Relaxed structures from a DFT study of Pt(MeCp)Me3 adsorbed on bare cubic TaN(100), distorted

They can include metastable forms and reference structures, such as a clean host or a free molecule. Learned potentials proposed many of the starting structures, and made any amorphous part.

A slab (9 C, 16 H, 48 N, 1 Pt and 48 Ta atoms), relaxed in r2SCAN+rVV10 with the first 32 atoms held:
122
Lattice="12.4087 0 0 0 12.4087 0 0 0 26" pbc="T T F"
N 0 0 5
N 3.102 0 5
N 6.204 0 5
N 9.306 0 5
Ta 1.551 1.551 5
Ta 4.653 1.551 5
Ta 7.755 1.551 5
Ta 10.858 1.551 5
N 0 3.102 5
N 3.102 3.102 5
N 6.204 3.102 5
N 9.306 3.102 5
Ta 1.551 4.653 5
Ta 4.653 4.653 5
Ta 7.755 4.653 5
Ta 10.858 4.653 5
N 0 6.204 5
N 3.102 6.204 5
N 6.204 6.204 5
N 9.306 6.204 5
Ta 1.551 7.755 5
Ta 4.653 7.755 5
Ta 7.755 7.755 5
Ta 10.858 7.755 5
N 0 9.306 5
N 3.102 9.306 5
N 6.204 9.306 5
N 9.306 9.306 5
Ta 1.551 10.858 5
Ta 4.653 10.858 5
Ta 7.755 10.858 5
Ta 10.858 10.858 5
Ta 2.905 0.019 7.149
N 4.665 1.352 7.073
N 10.852 1.378 7.141
N 1.584 1.739 7.11
N 7.771 1.721 7.115
Ta 9.484 3.101 7.114
N 1.593 4.472 7.101
N 7.781 4.455 7.115
N 4.633 4.831 7.133
N 10.844 4.831 7.137
Ta 2.901 6.195 7.133
Ta 9.145 6.201 7.135
N 4.658 7.547 7.095
N 10.835 7.59 7.144
N 1.598 7.928 7.099
N 7.767 7.932 7.112
Ta 3.299 9.293 7.143
Ta 9.469 9.327 7.112
N 1.61 10.691 7.105
N 7.759 10.679 7.128
N 4.635 11.046 7.115
N 10.861 11.04 7.138
Ta 9.159 12.401 7.126
Ta 0.151 0.013 7.209
Ta 3.321 3.082 7.158
Ta 6.048 3.1 7.247
Ta 12.341 3.108 7.24
Ta 0.141 6.203 7.2
Ta 6.336 6.173 7.248
Ta 6.064 9.298 7.239
Ta 12.336 9.311 7.218
Ta 6.325 0.007 7.262
Ta 7.671 1.452 9.208
Ta 10.984 4.535 9.248
Ta 7.661 4.695 9.217
N 3.078 6.234 9.225
Ta 7.697 7.709 9.195
Ta 4.705 7.824 9.214
Ta 1.42 7.862 9.215
Ta 10.991 7.879 9.246
Ta 10.984 10.75 9.241
Ta 1.433 10.77 9.221
Ta 4.761 10.814 9.214
Ta 7.677 10.9 9.218
Ta 1.448 1.641 9.268
Ta 4.677 1.594 9.325
Ta 10.997 1.663 9.254
N 3.094 3.143 9.333
Ta 1.441 4.609 9.26
N 3.085 12.376 9.272
N 9.326 3.092 9.361
Ta 4.753 4.666 9.39
N 9.297 6.204 9.356
N 3.115 9.324 9.425
N 9.317 9.305 9.385
N 9.307 12.404 9.365
N 12.36 6.229 9.521
N 6.178 6.252 9.527
N 6.272 3.07 9.566
N 6.276 9.302 9.647
N 6.16 12.385 9.637
N 12.385 12.404 9.553
N 12.401 3.101 9.941
N 0.011 9.317 9.958
H 1.743 4.342 11.432
H 3.699 7.426 11.353
H 1.97 6.151 11.494
H 2.137 0.519 11.569
C 4.213 1.431 11.593
H 4.787 0.5 11.659
H 7.002 4.173 11.675
H 5.495 7.323 11.658
C 2.781 1.332 11.897
C 2.263 5.192 11.936
C 4.504 6.957 11.946
Pt 4.363 4.925 12.025
H 6.915 5.881 12.183
C 6.465 4.892 12.323
C 4.699 2.468 12.49
H 5.742 2.591 12.734
C 2.42 2.267 12.834
H 0.486 3.221 12.915
H 1.79 5.16 12.926
H 4.332 7.319 12.969
C 3.619 2.992 13.208
H 6.705 4.573 13.347
H 0.489 1.521 13.36
C 1.064 2.447 13.428
H 3.687 3.602 14.104
H 1.131 2.733 14.479

A slab (9 C, 16 H, 48 N, 1 Pt and 48 Ta atoms), relaxed in r2SCAN+rVV10 with the first 32 atoms held:
122
Lattice="12.4087 0 0 0 12.4087 0 0 0 26" pbc="T T F"
N 0 0 5
N 3.102 0 5
N 6.204 0 5
N 9.306 0 5
Ta 1.551 1.551 5
Ta 4.653 1.551 5
Ta 7.755 1.551 5
Ta 10.858 1.551 5
N 0 3.102 5
N 3.102 3.102 5
N 6.204 3.102 5
N 9.306 3.102 5
Ta 1.551 4.653 5
Ta 4.653 4.653 5
Ta 7.755 4.653 5
Ta 10.858 4.653 5
N 0 6.204 5
N 3.102 6.204 5
N 6.204 6.204 5
N 9.306 6.204 5
Ta 1.551 7.755 5
Ta 4.653 7.755 5
Ta 7.755 7.755 5
Ta 10.858 7.755 5
N 0 9.306 5
N 3.102 9.306 5
N 6.204 9.306 5
N 9.306 9.306 5
Ta 1.551 10.858 5
Ta 4.653 10.858 5
Ta 7.755 10.858 5
Ta 10.858 10.858 5
N 4.689 1.337 7.123
N 10.902 1.333 7.103
N 1.442 1.716 7.085
N 7.649 1.727 7.086
N 1.442 4.481 7.08
N 7.65 4.467 7.089
N 4.698 4.855 7.116
N 10.899 4.854 7.109
N 4.645 7.548 7.138
N 10.846 7.546 7.111
N 1.632 7.943 7.068
N 7.888 7.927 7.098
Ta 3.324 9.281 7.122
N 1.641 10.638 7.096
N 7.89 10.681 7.098
N 10.844 11.053 7.115
Ta 2.95 0.012 7.165
Ta 9.152 0.04 7.176
Ta 3.159 3.099 7.171
Ta 5.983 3.098 7.175
Ta 9.365 3.102 7.168
Ta 12.171 3.098 7.166
Ta 2.944 6.18 7.167
Ta 6.384 6.238 7.167
Ta 9.154 6.154 7.171
Ta 0.184 6.267 7.171
Ta 6.171 9.305 7.184
Ta 9.573 9.301 7.177
N 4.627 11.04 7.155
Ta 0.18 12.343 7.183
Ta 6.376 12.366 7.167
Ta 12.328 9.273 7.287
Ta 4.545 1.638 9.23
Ta 7.852 1.626 9.196
Ta 1.698 1.664 9.198
Ta 10.75 1.654 9.207
Ta 1.702 4.535 9.192
Ta 4.555 4.55 9.222
Ta 7.852 4.554 9.198
Ta 10.749 4.559 9.235
Ta 4.828 7.867 9.234
Ta 7.648 7.853 9.214
Ta 4.819 10.737 9.247
Ta 7.639 10.752 9.213
Ta 1.525 10.919 9.209
N 0.001 0.104 9.325
N 0.006 6.077 9.288
N 9.3 6.257 9.343
Ta 10.971 7.825 9.339
Ta 10.943 10.772 9.293
N 6.198 0.037 9.418
N 0 3.098 9.404
N 6.205 6.147 9.411
N 3.164 6.227 9.37
Ta 1.485 7.717 9.373
N 3.168 9.3 9.385
N 9.322 9.299 9.418
N 9.303 12.349 9.383
N 6.183 3.088 9.458
N 3.142 12.37 9.45
N 0.124 9.356 9.566
N 3.119 3.1 9.943
N 9.252 3.088 9.877
N 6.242 9.306 9.983
H 11.814 1.603 11.424
H 10.247 5.13 11.408
H 10.1 1.001 11.559
H 12.058 4.982 11.564
C 1.595 7.284 11.582
H 1.85 6.229 11.737
C 11.124 0.919 11.943
C 11.155 5.475 11.943
H 8.818 6.848 11.938
H 2.455 7.875 11.929
Pt 11.35 7.545 11.968
C 10.807 10.784 12.012
C 11.601 11.919 11.957
H 8.969 8.623 12.092
H 9.724 10.811 12.058
C 0.556 11.528 12.213
H 1.403 12.206 12.235
H 0.858 7.499 12.402
C 9.385 7.661 12.401
C 11.626 9.647 12.491
C 0.562 10.203 12.569
H 1.433 9.653 12.898
H 11.077 1.308 12.966
H 10.991 5.101 12.963
H 9.29 7.568 13.489
H 11.277 9.349 13.496

A slab (9 C, 16 H, 48 N, 1 Pt and 48 Ta atoms), relaxed in r2SCAN+rVV10 with the first 32 atoms held:
122
Lattice="12.4087 0 0 0 12.4087 0 0 0 26" pbc="T T F"
N 0 0 5
N 3.102 0 5
N 6.204 0 5
N 9.306 0 5
Ta 1.551 1.551 5
Ta 4.653 1.551 5
Ta 7.755 1.551 5
Ta 10.858 1.551 5
N 0 3.102 5
N 3.102 3.102 5
N 6.204 3.102 5
N 9.306 3.102 5
Ta 1.551 4.653 5
Ta 4.653 4.653 5
Ta 7.755 4.653 5
Ta 10.858 4.653 5
N 0 6.204 5
N 3.102 6.204 5
N 6.204 6.204 5
N 9.306 6.204 5
Ta 1.551 7.755 5
Ta 4.653 7.755 5
Ta 7.755 7.755 5
Ta 10.858 7.755 5
N 0 9.306 5
N 3.102 9.306 5
N 6.204 9.306 5
N 9.306 9.306 5
Ta 1.551 10.858 5
Ta 4.653 10.858 5
Ta 7.755 10.858 5
Ta 10.858 10.858 5
Ta 9.161 0.013 7.1
N 4.592 1.362 7.105
N 10.799 1.478 7.132
N 1.621 1.748 7.104
N 7.78 1.752 7.138
Ta 3.317 3.132 7.145
N 1.591 4.479 7.111
N 7.619 4.568 7.071
N 11 4.805 7.122
N 4.679 4.876 7.083
Ta 2.92 6.212 7.149
N 4.656 7.552 7.076
N 10.861 7.566 7.13
N 7.808 7.816 7.102
N 1.621 7.965 7.103
Ta 9.467 9.29 7.107
N 1.597 10.686 7.106
N 7.78 10.676 7.126
N 4.623 11.026 7.103
N 10.846 11.044 7.146
Ta 0.14 0.031 7.189
Ta 2.889 0.011 7.158
Ta 6.299 0.005 7.215
Ta 6.043 3.119 7.21
Ta 9.361 3.27 7.154
Ta 9.235 6.077 7.173
Ta 0.201 6.223 7.183
Ta 3.34 9.281 7.154
Ta 6.074 9.259 7.178
Ta 12.327 9.313 7.219
Ta 12.351 3.103 7.274
Ta 6.326 6.245 7.439
Ta 4.777 1.431 9.223
Ta 7.623 1.42 9.239
Ta 1.45 1.607 9.221
Ta 10.968 1.659 9.227
Ta 1.452 4.585 9.225
Ta 4.711 4.564 9.199
Ta 1.436 7.853 9.215
Ta 10.999 7.876 9.226
Ta 10.99 10.742 9.24
Ta 1.44 10.772 9.22
Ta 4.788 10.971 9.215
Ta 7.651 11.005 9.222
N 9.316 0.007 9.342
Ta 10.972 4.559 9.251
N 3.08 6.217 9.301
Ta 4.738 7.745 9.32
N 9.333 9.323 9.32
N 3.134 3.065 9.404
N 9.317 3.052 9.358
Ta 7.779 4.699 9.402
N 9.393 6.219 9.363
Ta 7.636 7.677 9.425
N 3.148 9.331 9.365
N 6.266 9.383 9.412
N 3.066 12.392 9.376
N 12.374 0.002 9.533
N 6.228 3.053 9.509
N 0.014 6.211 9.515
N 6.129 6.059 9.724
N 0.05 3.086 9.856
N 0.024 9.315 9.925
N 6.203 12.399 9.959
H 10.768 5.354 11.419
H 8.007 3.199 11.474
H 8.849 7.523 11.472
C 7.893 4.268 11.7
Pt 5.666 7.34 11.689
C 7.883 8.005 11.711
H 8.05 9.084 11.777
H 10.691 3.616 11.885
H 3.605 5.653 11.859
H 2.997 7.3 12.065
H 5.693 4.222 12.233
C 10.44 4.633 12.203
C 3.835 6.631 12.294
C 6.69 4.566 12.483
C 8.997 4.79 12.518
H 5.841 9.77 12.567
H 7.736 7.632 12.729
C 5.29 8.897 12.93
H 4.226 9.131 12.98
H 11.082 4.87 13.054
H 3.888 6.523 13.382
C 7.043 5.259 13.608
C 8.475 5.395 13.628
H 5.645 8.645 13.935
H 6.368 5.623 14.373
H 9.046 5.895 14.401

A slab (9 C, 16 H, 48 N, 1 Pt and 48 Ta atoms), relaxed in r2SCAN+rVV10 with the first 32 atoms held:
122
Lattice="12.4087 0 0 0 12.4087 0 0 0 26" pbc="T T F"
N 0 0 5
N 3.102 0 5
N 6.204 0 5
N 9.306 0 5
Ta 1.551 1.551 5
Ta 4.653 1.551 5
Ta 7.755 1.551 5
Ta 10.858 1.551 5
N 0 3.102 5
N 3.102 3.102 5
N 6.204 3.102 5
N 9.306 3.102 5
Ta 1.551 4.653 5
Ta 4.653 4.653 5
Ta 7.755 4.653 5
Ta 10.858 4.653 5
N 0 6.204 5
N 3.102 6.204 5
N 6.204 6.204 5
N 9.306 6.204 5
Ta 1.551 7.755 5
Ta 4.653 7.755 5
Ta 7.755 7.755 5
Ta 10.858 7.755 5
N 0 9.306 5
N 3.102 9.306 5
N 6.204 9.306 5
N 9.306 9.306 5
Ta 1.551 10.858 5
Ta 4.653 10.858 5
Ta 7.755 10.858 5
Ta 10.858 10.858 5
N 4.686 7.551 7.047
N 4.595 1.364 7.099
N 10.842 1.385 7.129
N 7.773 1.715 7.127
N 1.572 1.76 7.084
Ta 3.321 3.123 7.122
Ta 9.457 3.116 7.116
N 1.575 4.476 7.105
N 7.763 4.471 7.126
N 4.657 4.843 7.131
N 10.857 4.837 7.145
Ta 9.165 6.204 7.128
N 1.591 7.931 7.111
N 7.757 7.928 7.118
Ta 9.462 9.313 7.113
N 1.599 10.672 7.101
N 7.765 10.683 7.141
N 4.584 11.037 7.107
N 10.855 11.031 7.133
Ta 9.155 12.399 7.114
Ta 0.139 0.006 7.201
Ta 2.879 0.011 7.152
Ta 6.278 0.002 7.222
Ta 6.045 3.099 7.211
Ta 0.16 6.21 7.24
Ta 2.936 6.207 7.155
N 10.855 7.589 7.154
Ta 3.322 9.271 7.166
Ta 6.044 9.303 7.215
Ta 12.332 9.3 7.23
Ta 12.306 3.122 7.259
Ta 6.327 6.188 7.306
Ta 7.64 1.425 9.231
Ta 1.448 1.53 9.187
Ta 4.77 1.504 9.236
Ta 10.952 1.638 9.22
N 3.113 3.07 9.243
Ta 10.967 4.558 9.235
Ta 7.664 4.76 9.242
Ta 7.68 7.683 9.211
Ta 10.963 10.748 9.234
Ta 1.422 10.788 9.22
Ta 4.776 10.992 9.227
Ta 7.625 10.974 9.243
Ta 1.471 4.651 9.258
N 3.068 6.218 9.314
Ta 1.421 7.826 9.253
Ta 4.632 7.798 9.319
Ta 10.978 7.862 9.256
N 3.092 9.379 9.336
N 3.062 -0.001 9.375
N 9.32 3.101 9.356
Ta 4.759 4.643 9.387
N 9.318 6.223 9.377
N 9.307 9.304 9.363
N 9.305 12.403 9.359
N 6.291 3.084 9.473
N 6.246 9.337 9.518
N 12.355 6.218 9.589
N 6.138 6.26 9.594
N 12.352 12.398 9.578
N 0.042 3.071 9.716
N 0.004 9.323 9.93
N 6.212 0.001 9.951
H 1.971 3.456 11.417
H 1.885 5.29 11.389
H 3.545 2.016 11.498
H 5.369 2.045 11.499
H 7.093 5.077 11.639
C 4.351 7.992 11.612
H 4.955 8.907 11.623
H 2.285 8.912 11.737
C 4.447 2.456 11.94
C 2.311 4.385 11.885
Pt 4.421 4.49 12.015
C 2.964 8.128 12.056
H 6.925 3.396 12.204
C 6.519 4.406 12.317
C 4.896 6.941 12.459
H 5.954 6.775 12.59
H 1.814 4.402 12.861
H 4.478 2.114 12.983
C 2.672 7.208 13.027
H 6.787 4.758 13.323
C 3.882 6.45 13.283
H 0.823 6.175 13.456
H 0.737 7.932 13.561
C 1.377 7.069 13.753
H 4.022 5.82 14.158
H 1.539 6.999 14.832

A slab (9 C, 16 H, 48 N, 1 Pt and 48 Ta atoms), relaxed in rev-vdW-DF2 with the first 32 atoms held:
122
Lattice="12.4534 0 0 0 12.4534 0 0 0 26.0936" pbc="T T F"
N 0 0 5.018
N 3.113 0 5.018
N 6.226 0 5.018
N 9.339 0 5.018
Ta 1.557 1.557 5.018
Ta 4.67 1.557 5.018
Ta 7.783 1.557 5.018
Ta 10.897 1.557 5.018
N 0 3.113 5.018
N 3.113 3.113 5.018
N 6.226 3.113 5.018
N 9.339 3.113 5.018
Ta 1.557 4.67 5.018
Ta 4.67 4.67 5.018
Ta 7.783 4.67 5.018
Ta 10.897 4.67 5.018
N 0 6.226 5.018
N 3.113 6.226 5.018
N 6.226 6.226 5.018
N 9.339 6.226 5.018
Ta 1.557 7.783 5.018
Ta 4.67 7.783 5.018
Ta 7.783 7.783 5.018
Ta 10.897 7.783 5.018
N 0 9.339 5.018
N 3.113 9.339 5.018
N 6.226 9.339 5.018
N 9.339 9.339 5.018
Ta 1.557 10.897 5.018
Ta 4.67 10.897 5.018
Ta 7.783 10.897 5.018
Ta 10.897 10.897 5.018
N 4.654 1.373 7.128
N 10.884 1.392 7.147
N 1.567 1.733 7.137
N 7.795 1.734 7.147
Ta 3.294 3.118 7.146
N 1.575 4.502 7.143
N 4.673 4.839 7.149
N 4.695 7.61 7.09
N 10.879 11.062 7.149
Ta 9.186 0 7.17
Ta 9.505 3.122 7.17
Ta 12.336 3.127 7.249
N 7.795 4.489 7.152
N 10.893 4.851 7.158
Ta 2.979 6.232 7.18
Ta 9.192 6.229 7.184
N 10.899 7.609 7.165
N 1.575 7.957 7.159
N 7.785 7.957 7.151
Ta 3.294 9.325 7.172
Ta 9.506 9.335 7.167
N 1.574 10.719 7.158
N 7.799 10.721 7.161
N 4.655 11.072 7.152
Ta 0.107 12.451 7.246
Ta 2.946 12.452 7.168
Ta 6.344 0.004 7.264
Ta 6.081 3.118 7.262
Ta 0.137 6.227 7.286
Ta 6.344 6.216 7.297
Ta 6.088 9.333 7.26
Ta 12.344 9.336 7.253
Ta 1.45 1.458 9.248
Ta 7.74 1.48 9.257
Ta 10.972 1.534 9.259
Ta 4.75 1.598 9.265
N 3.094 3.086 9.29
Ta 10.969 4.644 9.264
Ta 1.494 4.73 9.304
Ta 7.728 4.748 9.274
Ta 1.46 7.741 9.287
Ta 7.733 7.755 9.257
Ta 10.957 7.8 9.274
Ta 1.462 10.945 9.267
Ta 4.751 10.929 9.253
Ta 10.968 10.89 9.264
Ta 7.712 10.954 9.272
N 3.099 0.003 9.437
N 9.367 3.106 9.417
Ta 4.744 4.625 9.419
N 3.109 6.237 9.376
Ta 4.678 7.828 9.37
N 9.351 9.345 9.433
N 3.094 9.393 9.363
N 6.332 3.104 9.529
N 9.342 6.237 9.48
N 9.341 12.442 9.482
N 0.022 3.09 9.597
N 6.192 6.256 9.589
N 6.273 9.366 9.592
N 6.212 0.008 9.719
N 12.389 6.235 9.7
N 0.016 9.342 9.675
N 12.411 12.436 9.761
H 1.933 3.474 11.423
H 1.871 5.33 11.435
H 5.311 2.019 11.455
H 3.471 1.998 11.593
H 7.088 5.01 11.707
C 4.383 7.992 11.668
H 5 8.907 11.711
H 2.324 8.949 11.791
C 2.279 4.398 11.918
C 4.411 2.436 11.97
Pt 4.4 4.479 12.071
C 2.988 8.141 12.106
H 6.889 3.341 12.321
C 6.497 4.367 12.407
C 4.913 6.921 12.511
H 5.976 6.755 12.656
H 1.761 4.402 12.893
H 4.54 2.072 13.008
C 2.681 7.219 13.079
C 3.884 6.439 13.335
H 6.754 4.742 13.416
H 0.822 6.196 13.545
H 0.742 7.968 13.61
C 1.386 7.102 13.818
H 4.018 5.819 14.227
H 1.556 7.056 14.905

A slab (9 C, 16 H, 48 N, 1 Pt and 48 Ta atoms), relaxed in vdW-DF2 with the first 32 atoms held:
122
Lattice="12.7711 0 0 0 12.7711 0 0 0 26.7592" pbc="T T F"
N 0 0 5.146
N 3.193 0 5.146
N 6.385 0 5.146
N 9.578 0 5.146
Ta 1.596 1.596 5.146
Ta 4.789 1.596 5.146
Ta 7.981 1.596 5.146
Ta 11.175 1.596 5.146
N 0 3.193 5.146
N 3.193 3.193 5.146
N 6.385 3.193 5.146
N 9.578 3.193 5.146
Ta 1.596 4.789 5.146
Ta 4.789 4.789 5.146
Ta 7.981 4.789 5.146
Ta 11.175 4.789 5.146
N 0 6.385 5.146
N 3.193 6.385 5.146
N 6.385 6.385 5.146
N 9.578 6.385 5.146
Ta 1.596 7.981 5.146
Ta 4.789 7.981 5.146
Ta 7.981 7.981 5.146
Ta 11.175 7.981 5.146
N 0 9.578 5.146
N 3.193 9.578 5.146
N 6.385 9.578 5.146
N 9.578 9.578 5.146
Ta 1.596 11.175 5.146
Ta 4.789 11.175 5.146
Ta 7.981 11.175 5.146
Ta 11.175 11.175 5.146
N 4.824 7.74 7.241
N 4.721 1.402 7.303
N 8.058 1.669 7.34
N 1.669 1.83 7.309
Ta 3.454 3.21 7.349
Ta 9.748 3.24 7.313
N 1.658 4.646 7.326
Ta 9.437 6.356 7.332
N 1.638 8.162 7.332
N 7.997 8.151 7.348
Ta 9.638 9.74 7.339
N 1.642 10.999 7.319
N 4.715 11.33 7.325
N 11.296 11.332 7.347
Ta 9.509 12.619 7.338
Ta 0.182 0.042 7.4
Ta 2.937 0.011 7.371
N 11.133 1.434 7.351
Ta 6.228 3.175 7.416
N 7.997 4.571 7.365
N 4.788 4.973 7.361
N 11.178 5 7.408
Ta 0.162 6.412 7.427
Ta 3.013 6.418 7.385
N 11.104 7.911 7.36
Ta 3.421 9.521 7.4
Ta 6.176 9.542 7.449
N 7.856 11.026 7.383
Ta 12.716 3.23 7.472
Ta 6.5 6.346 7.531
Ta 12.718 9.584 7.504
Ta 6.428 12.761 7.491
Ta 7.851 1.428 9.524
Ta 4.932 1.509 9.508
Ta 1.459 1.716 9.512
Ta 11.333 1.749 9.533
N 3.213 3.185 9.534
Ta 7.886 4.932 9.537
Ta 7.86 7.887 9.511
Ta 1.44 11.076 9.541
Ta 11.286 11.052 9.549
Ta 4.939 11.349 9.55
N 3.174 0.021 9.579
N 9.563 0 9.603
N 9.652 3.216 9.588
Ta 1.473 4.718 9.553
Ta 11.351 4.651 9.577
N 3.165 6.397 9.566
N 9.549 6.44 9.607
Ta 1.393 8.108 9.561
Ta 11.283 8.143 9.551
N 3.147 9.639 9.611
N 9.568 9.583 9.62
Ta 7.829 11.306 9.568
N 6.488 3.154 9.745
Ta 4.711 8.036 9.653
N 12.734 0.009 9.783
Ta 4.954 4.784 9.759
N 12.709 6.419 9.806
N 6.415 9.613 9.786
N 6.294 6.458 9.897
N 6.39 0.011 10.305
N 0.018 3.174 10.266
N 12.747 9.615 10.303
H 4.128 2.053 11.828
H 2.102 5.192 11.801
H 7.448 5.279 12.009
C 4.505 8.359 12.002
H 5.064 9.3 11.979
H 2.258 3.421 12.127
H 2.395 9.197 12.184
H 5.85 2.152 12.365
C 2.579 4.415 12.442
C 4.841 2.526 12.52
Pt 4.749 4.606 12.451
C 3.116 8.46 12.508
H 7.358 3.663 12.748
C 6.912 4.662 12.76
H 6.185 7.176 12.94
C 5.123 7.353 12.884
H 2.153 4.589 13.435
H 4.507 2.256 13.529
C 2.902 7.558 13.524
H 7.151 5.126 13.725
C 4.162 6.865 13.765
H 0.898 8.137 14.048
H 1.167 6.393 14.111
C 1.628 7.366 14.305
H 4.346 6.22 14.616
H 1.815 7.422 15.382

A slab (48 N and 48 Ta atoms), relaxed in rev-vdW-DF2 with the first 32 atoms held:
96
Lattice="12.4534 0 0 0 12.4534 0 0 0 26.0936" pbc="T T F"
N 0 0 5.018
N 3.113 0 5.018
N 6.226 0 5.018
N 9.339 0 5.018
Ta 1.557 1.557 5.018
Ta 4.67 1.557 5.018
Ta 7.783 1.557 5.018
Ta 10.897 1.557 5.018
N 0 3.113 5.018
N 3.113 3.113 5.018
N 6.226 3.113 5.018
N 9.339 3.113 5.018
Ta 1.557 4.67 5.018
Ta 4.67 4.67 5.018
Ta 7.783 4.67 5.018
Ta 10.897 4.67 5.018
N 0 6.226 5.018
N 3.113 6.226 5.018
N 6.226 6.226 5.018
N 9.339 6.226 5.018
Ta 1.557 7.783 5.018
Ta 4.67 7.783 5.018
Ta 7.783 7.783 5.018
Ta 10.897 7.783 5.018
N 0 9.339 5.018
N 3.113 9.339 5.018
N 6.226 9.339 5.018
N 9.339 9.339 5.018
Ta 1.557 10.897 5.018
Ta 4.67 10.897 5.018
Ta 7.783 10.897 5.018
Ta 10.897 10.897 5.018
Ta 2.953 0 7.166
Ta 9.172 -0.001 7.169
N 4.656 1.381 7.158
N 10.879 1.379 7.155
N 1.57 1.732 7.16
N 7.801 1.734 7.157
Ta 3.274 3.113 7.166
Ta 9.509 3.113 7.17
Ta 12.333 3.114 7.25
N 1.571 4.494 7.16
N 7.801 4.492 7.157
N 4.655 4.844 7.157
N 10.879 4.847 7.154
Ta 2.953 6.227 7.166
Ta 9.173 6.226 7.169
N 4.656 7.608 7.157
N 10.879 7.606 7.154
N 1.57 7.959 7.16
N 7.801 7.961 7.157
Ta 3.274 9.339 7.167
Ta 9.509 9.34 7.17
Ta 12.333 9.34 7.25
N 1.57 10.721 7.16
N 7.8 10.718 7.157
N 4.656 11.071 7.157
N 10.879 11.074 7.154
Ta 0.113 0 7.257
Ta 6.345 -0.001 7.253
Ta 6.112 3.113 7.255
Ta 0.113 6.226 7.257
Ta 6.345 6.226 7.253
Ta 6.112 9.339 7.255
Ta 1.469 1.499 9.27
Ta 7.699 1.517 9.268
Ta 4.754 1.599 9.266
Ta 10.979 1.578 9.264
Ta 4.754 4.628 9.266
Ta 10.979 4.648 9.264
Ta 1.468 4.726 9.27
Ta 7.698 4.709 9.268
Ta 1.468 7.726 9.27
Ta 7.698 7.745 9.268
Ta 4.753 7.826 9.266
Ta 10.978 7.805 9.264
Ta 4.753 10.855 9.266
Ta 7.698 10.934 9.268
Ta 10.978 10.875 9.264
Ta 1.469 10.952 9.27
N 3.107 0 9.428
N 9.326 0 9.434
N 3.122 3.113 9.418
N 9.355 3.113 9.421
N 3.106 6.227 9.428
N 9.326 6.226 9.433
N 3.121 9.34 9.418
N 9.354 9.34 9.421
N 6.185 0 9.686
N 12.411 -0.001 9.717
N 0.039 3.113 9.661
N 6.269 3.113 9.69
N 6.184 6.227 9.685
N 12.41 6.226 9.718
N 0.038 9.34 9.661
N 6.268 9.34 9.691
